Relaxed structures: HfNCl on PtTe2

In the stack, the two sheets are strained by up to about 3% to share a cell.

The stack (Cl8Hf8N8Pt3Te6), relaxed in r2SCAN+rVV10:
33
Lattice="6.9953 0 0 -3.4976 6.0581 0 0 0 26.6421" pbc="T T F"
Te 2.329 0.002 7.039
Te 5.827 2.017 7.039
Te 2.334 4.039 7.039
Pt -0.001 0 8.407
Pt 3.497 2.019 8.407
Pt 0 4.039 8.397
Te 1.16 2.025 9.769
Te -2.324 4.037 9.765
Te 1.161 6.053 9.772
Cl 2.065 1.174 13.383
Cl 5.561 1.185 13.379
Cl 0.308 4.207 13.373
Cl 3.799 4.211 13.39
Hf 0.309 2.19 15.203
Hf 3.807 2.189 15.206
Hf -1.439 5.219 15.205
Hf 2.059 5.218 15.204
N 0.31 0.171 15.678
N 3.809 0.17 15.677
N -1.438 3.2 15.678
N 2.058 3.199 15.678
N 0.31 2.19 17.396
N 3.808 2.189 17.396
N -1.438 5.219 17.396
N 2.06 5.218 17.396
Hf 0.31 0.17 17.87
Hf 3.808 0.17 17.87
Hf -1.439 3.199 17.87
Hf 2.059 3.199 17.87
Cl 2.06 1.18 19.693
Cl 5.557 1.18 19.693
Cl 0.311 4.209 19.693
Cl 3.809 4.209 19.693
